Relaxed structures from a DFT study of F on C's site next to a vacancy of C in SiC (P63mc); 4H polytype, on the C site with 4 Si at 1.89 Å and the C site with 4 Si at 1.88 to 1.90 Å

They can include metastable forms, forms that only their symmetry keeps from distorting, and reference structures, such as a clean host or a free molecule. Many lattices were held, and may come from another functional. Learned potentials proposed many of the starting structures, and made any amorphous part.

A supercell with the defect (78 C, 1 F and 80 Si atoms, charge +1), relaxed in r2SCAN:
159
Lattice="-6.1558 10.6622 0 7.6948 -2.6655 -10.0772 -12.3116 -5.3311 0" pbc="T T T"
Si -6.143 -5.351 -10.069
Si 0.002 -5.331 -10.076
Si -4.618 -2.675 -10.073
Si -1.544 -2.677 -10.063
Si 1.544 -2.667 -10.065
Si 4.632 -2.666 -10.067
Si -3.076 0.001 -10.067
Si -0.002 0 -10.064
Si 3.075 0.001 -10.075
Si -1.53 2.679 -10.072
C -9.212 -0.043 -8.291
C -7.64 2.66 -8.286
C -3.164 -5.445 -8.189
C -6.219 -5.299 -8.185
C -7.707 -2.653 -8.196
C -4.629 -2.676 -8.186
C -1.574 -2.698 -8.181
C 1.509 -2.665 -8.181
C 4.55 -2.624 -8.184
C -6.147 -0.007 -8.2
C -3.078 0.009 -8.184
C -0.021 0.008 -8.182
C 3.035 0.029 -8.189
Si -9.251 1.787 -8.244
C -4.612 2.665 -8.19
C -1.527 2.708 -8.187
C 1.525 2.709 -8.189
C -6.184 5.312 -8.186
C -3.084 5.345 -8.188
C 0.044 5.464 -8.192
Si -3.121 -3.61 -7.559
Si -0.027 -3.572 -7.561
Si -6.179 -3.536 -7.556
Si -7.692 -0.875 -7.582
Si -4.611 -0.891 -7.556
Si -1.556 -0.899 -7.556
Si 1.511 -0.882 -7.56
Si 4.555 -0.852 -7.562
Si -6.152 1.764 -7.578
Si -3.068 1.795 -7.555
Si -0.004 1.8 -7.56
Si 3.057 1.807 -7.565
Si -7.733 4.392 -7.575
Si -4.625 4.439 -7.561
Si -1.519 4.502 -7.559
Si 1.551 4.506 -7.578
Si -3.109 7.116 -7.556
Si -4.802 -6.289 -7.516
Si -0.039 7.3 -7.516
F -9.834 2.118 -6.75
C -7.717 -6.206 -5.668
C -3.094 -3.581 -5.669
C -9.244 -3.532 -5.672
C -6.17 -3.537 -5.661
C -7.69 -0.858 -5.678
C -4.606 -0.893 -5.658
C -1.542 -0.891 -5.666
C 1.525 -0.891 -5.67
C -10.731 -0.795 -5.672
C -6.168 1.761 -5.673
C -3.077 1.782 -5.659
C 0.009 1.806 -5.668
C -7.748 4.358 -5.671
C -4.624 4.435 -5.667
C -1.525 4.458 -5.664
C -6.181 7.078 -5.67
C -3.091 7.106 -5.668
C -12.335 1.804 -5.628
C -10.807 4.448 -5.628
Si -1.554 -2.678 -5.055
Si -10.76 -2.617 -5.052
Si -0.003 0.012 -5.053
Si 3.059 0.014 -5.054
Si -4.636 7.985 -5.057
Si -6.195 -5.307 -5.025
Si -4.619 -2.67 -5.036
Si -7.711 -2.647 -5.041
Si -12.307 0.019 -5.032
Si -9.174 0.05 -4.96
Si -6.138 -0.007 -5.037
Si -3.069 0.003 -5.031
Si -7.7 2.587 -4.96
Si -4.62 2.665 -5.037
Si -1.534 2.673 -5.035
Si -9.244 5.314 -5.032
Si -6.18 5.292 -5.048
Si -3.079 5.329 -5.046
Si -1.58 8.018 -5.027
Si -10.92 2.75 -4.924
C -9.226 -5.327 -3.175
C -7.698 -2.652 -3.157
C -10.771 -2.643 -3.172
C 0.01 -0.004 -3.17
C -6.169 5.314 -3.164
C -3.07 5.317 -3.164
C -7.707 7.988 -3.175
C -4.616 7.979 -3.178
C -4.617 -2.667 -3.149
C -12.306 0.004 -3.146
C -9.225 0.001 -3.098
C -6.152 0.001 -3.145
C -3.064 0.003 -3.135
C -13.855 2.668 -3.15
C -10.77 2.663 -3.101
C -7.691 2.655 -3.1
C -4.619 2.661 -3.149
C -1.532 2.654 -3.139
C -12.313 5.335 -3.149
C -9.234 5.322 -3.146
Si -10.761 -4.429 -2.571
Si -4.616 6.193 -2.556
Si -6.158 8.867 -2.572
Si -7.687 -4.429 -2.542
Si -12.311 -1.777 -2.517
Si -9.236 -1.784 -2.504
Si -6.153 -1.776 -2.515
Si -3.075 -1.778 -2.52
Si -13.853 0.883 -2.522
Si -10.775 0.875 -2.487
Si -7.682 0.88 -2.475
Si -4.608 0.886 -2.511
Si -1.509 0.872 -2.495
Si -3.072 3.542 -2.52
Si -15.397 3.553 -2.548
Si -12.335 3.568 -2.499
Si -9.223 3.562 -2.488
Si -6.148 3.552 -2.504
Si -10.769 6.222 -2.515
Si -7.694 6.221 -2.523
C -10.712 -4.428 -0.708
C -15.381 3.546 -0.661
C -13.803 6.235 -0.663
C -4.604 6.163 -0.673
C -6.137 8.824 -0.708
C -12.309 -1.785 -0.623
C -9.24 -1.788 -0.608
C -6.154 -1.774 -0.62
C -1.459 0.84 -0.555
C -13.847 0.879 -0.63
C -10.773 0.887 -0.606
C -7.693 0.883 -0.596
C -4.605 0.89 -0.617
C -3.066 3.528 -0.626
C -12.309 3.555 -0.618
C -9.233 3.56 -0.607
C -6.158 3.554 -0.614
C -10.76 6.223 -0.624
C -7.69 6.231 -0.623
C -9.229 8.89 -0.625
Si -15.324 5.352 -0.098
Si -4.604 7.921 -0.104
Si -10.784 -2.693 -0.009
Si -13.847 2.657 -0.011
Si -18.296 5.232 -0.029
Si -12.293 5.336 -0.002
Si -6.158 5.333 -0.004
Si -3.068 5.308 -0.011
Si -10.768 8.001 0
Si -7.682 8.02 -0.015
